Relaxed structures: Fm-3m Xe(110) on Pmc21 ScAlN2(110) [wurtzite (10-10)]

4 cells of Xe(110) on 3 of ScAlN2(110), with [1-10] along [1-11]; the film is strained by −1.3% and −4.0% in the plane and +2.5% along its normal. The learned potential PET-MAD placed the film on the substrate, for up to three pairs of terminations. DFT then relaxed up to 6 Å on each side of the interface, with the rest of the substrate held and the rest of the film rigid, and the same atoms of each slab alone.

The interface (Al42N84Sc42Xe36), relaxed in r2SCAN+rVV10:
204
Lattice="4.9339 6.7844 0 -9.8678 6.7844 0 0 0 53.76" pbc="T T F"
Sc -2.418 4.677 7.204
Sc 2.516 4.677 7.204
Sc -2.418 11.462 7.204
N -0.53 1.122 7.32
N -5.464 7.907 7.32
N -0.53 7.907 7.32
N -5.371 4.73 7.363
N -0.437 4.73 7.363
N -5.371 11.514 7.363
Al -7.2 8.007 7.685
Al -2.266 8.007 7.685
Al 2.668 8.007 7.685
N -7.933 6.409 8.136
N -2.999 6.409 8.136
N 1.935 6.409 8.136
Sc -0.011 2.88 8.193
Al -4.899 6.357 8.169
Al 0.035 6.357 8.169
Sc -4.944 9.665 8.193
Sc -0.011 9.665 8.193
Al -4.899 13.141 8.169
N -2.77 2.896 8.298
N -7.704 9.681 8.298
N -2.77 9.681 8.298
N -5.261 6.376 10.132
N -0.327 6.376 10.132
N 4.607 6.376 10.132
N -0.497 2.753 10.222
Al -2.368 2.873 10.216
Sc -7.413 6.293 10.163
Sc -2.479 6.293 10.163
Sc 2.455 6.294 10.163
N -5.431 9.538 10.222
N -0.497 9.538 10.222
Al -7.302 9.657 10.216
Al -2.368 9.657 10.216
N -7.898 8.082 11.026
N -2.964 8.082 11.026
N 1.97 8.082 11.026
Al 0.078 1.21 11.096
Sc -4.944 4.517 11.138
Sc -0.01 4.517 11.138
Al -4.856 7.995 11.096
Al 0.078 7.995 11.096
Sc -4.944 11.301 11.138
N -2.776 4.477 11.183
N 2.157 4.477 11.183
N -2.776 11.261 11.183
N -0.308 1.225 13
Sc -7.404 7.968 13.023
N -5.242 8.01 13
Sc -2.47 7.968 13.023
N -0.308 8.01 13
Sc 2.464 7.968 13.023
N -5.431 4.391 13.127
N -0.497 4.391 13.127
Al -2.375 4.495 13.069
Al 2.559 4.495 13.069
N -5.431 11.176 13.127
Al -2.375 11.279 13.069
N -2.964 2.951 13.936
N 1.97 2.951 13.936
N -2.964 9.735 13.936
Al 0.092 2.847 13.994
Sc -4.937 6.158 14.039
Sc -0.003 6.158 14.039
Al -4.842 9.631 13.994
Al 0.092 9.631 13.994
Sc -4.937 12.943 14.039
N -7.709 6.117 14.063
N -2.775 6.117 14.063
N 2.159 6.117 14.063
Sc -2.47 2.81 15.92
N -0.308 2.852 15.896
Sc -7.404 9.594 15.92
N -5.242 9.636 15.896
Sc -2.47 9.594 15.92
N -0.308 9.636 15.896
N -5.431 6.018 16.023
N -0.497 6.018 16.023
Al -7.309 6.121 15.965
Al -2.375 6.121 15.965
Al 2.559 6.121 15.965
N -5.431 12.802 16.023
N -2.964 4.577 16.832
N 1.97 4.577 16.832
N -2.964 11.361 16.832
Sc -0.003 1 16.936
Al -4.842 4.473 16.89
Al 0.092 4.473 16.89
Sc -4.937 7.785 16.936
Sc -0.003 7.785 16.936
Al -4.842 11.258 16.89
N -7.709 7.743 16.959
N -2.775 7.743 16.959
N 2.159 7.743 16.959
Sc -2.47 4.436 18.816
Sc 2.464 4.436 18.816
N -5.242 4.478 18.793
N -0.308 4.478 18.793
Sc -2.47 11.221 18.816
N -5.242 11.262 18.793
N -0.497 0.86 18.92
N -5.431 7.644 18.92
N -0.497 7.644 18.92
Al -7.309 7.748 18.861
Al -2.375 7.748 18.861
Al 2.559 7.748 18.861
N -7.898 6.203 19.729
N -2.964 6.203 19.729
N 1.97 6.203 19.729
Sc -0.003 2.627 19.832
Al -4.842 6.1 19.787
Al 0.092 6.1 19.787
Sc -4.937 9.411 19.832
Sc -0.003 9.411 19.832
Al -4.842 12.884 19.787
N -2.775 2.585 19.856
N -7.709 9.37 19.856
N -2.775 9.37 19.856
Sc -7.414 6.074 21.723
N -5.248 6.114 21.674
Sc -2.483 6.073 21.724
N -0.318 6.115 21.673
Sc 2.451 6.074 21.724
N -5.251 12.897 21.671
N -0.491 2.513 21.827
Al -2.383 2.598 21.76
N -5.423 9.294 21.831
N -0.492 9.3 21.829
Al -7.316 9.376 21.76
Al -2.384 9.381 21.762
Al 0.101 0.934 22.636
Al -4.833 7.717 22.646
Al 0.096 7.722 22.639
N -7.896 7.834 22.632
N -2.963 7.835 22.631
N 1.963 7.839 22.621
N -2.793 4.213 22.727
N 2.137 4.207 22.715
Sc -4.944 4.306 22.707
Sc -0.012 4.303 22.702
N -2.797 10.998 22.721
Sc -4.945 11.086 22.704
N -0.329 0.909 24.539
N -5.238 7.683 24.569
N -0.311 7.694 24.56
Sc 2.442 7.707 24.644
N -5.466 4.192 24.728
Al -2.423 4.226 24.688
N -0.53 4.176 24.725
Al 2.507 4.218 24.669
Sc -7.404 7.693 24.662
Sc -2.472 7.702 24.654
N -5.469 10.957 24.725
Al -2.43 11.021 24.679
Al 0.199 2.571 25.157
Al -4.729 9.361 25.174
Al 0.19 9.37 25.175
N 2.025 5.851 25.441
N -3.007 2.68 25.538
N 1.932 2.672 25.525
N -7.872 5.855 25.472
N -2.892 5.853 25.481
N -2.99 9.466 25.529
Sc -4.904 12.711 25.644
Sc -4.857 5.909 25.68
Sc 0.061 5.907 25.652
Xe -0.983 0.753 28.394
Xe -6.003 4.361 28.461
Xe 1.032 4.455 28.623
Xe -3.727 7.754 28.707
Xe -2.442 4.348 30.729
Xe -7.359 7.765 30.752
Xe 0.037 7.813 30.76
Xe -4.89 11.142 30.816
Xe -1.198 0.977 32.983
Xe -6.127 4.366 32.984
Xe 1.262 4.381 32.971
Xe -3.658 7.745 33.028
Xe -2.427 4.367 35.2
Xe -7.361 7.759 35.2
Xe 0.04 7.759 35.2
Xe -4.894 11.151 35.2
Xe -1.193 0.975 37.418
Xe -6.127 4.367 37.418
Xe 1.274 4.367 37.418
Xe -3.66 7.759 37.418
Xe -2.427 4.367 39.636
Xe -7.361 7.759 39.636
Xe 0.04 7.759 39.636
Xe -4.894 11.151 39.636
Xe -1.198 0.99 41.91
Xe -6.132 4.382 41.91
Xe 1.269 4.382 41.91
Xe -3.665 7.774 41.91
Xe -2.438 4.383 44.146
Xe -7.372 7.775 44.146
Xe 0.029 7.775 44.146
Xe -4.905 11.167 44.146
Xe -1.209 0.979 46.471
Xe -6.143 4.371 46.471
Xe 1.258 4.371 46.471
Xe -3.676 7.764 46.471

The strained slab of Fm-3m Xe(110) alone (Xe36), relaxed in r2SCAN+rVV10:
36
Lattice="4.9339 6.7844 0 -9.8678 6.7844 0 0 0 32" pbc="T T F"
Xe -1.19 0.967 6.945
Xe -6.134 4.359 6.947
Xe 1.276 4.363 6.964
Xe -3.662 7.748 6.958
Xe -2.425 4.355 9.275
Xe -7.372 7.755 9.269
Xe 0.036 7.755 9.28
Xe -4.904 11.145 9.277
Xe -1.189 0.973 11.527
Xe -6.139 4.365 11.515
Xe 1.279 4.366 11.539
Xe -3.666 7.747 11.51
Xe -2.423 4.362 13.784
Xe -7.357 7.754 13.784
Xe 0.044 7.754 13.784
Xe -4.89 11.146 13.784
Xe -1.19 0.97 16.002
Xe -6.124 4.362 16.002
Xe 1.277 4.362 16.002
Xe -3.657 7.754 16.002
Xe -2.423 4.362 18.22
Xe -7.357 7.754 18.22
Xe 0.044 7.754 18.22
Xe -4.89 11.146 18.22
Xe -1.194 0.985 20.494
Xe -6.128 4.377 20.494
Xe 1.273 4.377 20.494
Xe -3.661 7.769 20.494
Xe -2.435 4.378 22.73
Xe -7.369 7.77 22.73
Xe 0.032 7.77 22.73
Xe -4.902 11.162 22.73
Xe -1.206 0.974 25.055
Xe -6.139 4.366 25.055
Xe 1.261 4.366 25.055
Xe -3.672 7.758 25.055
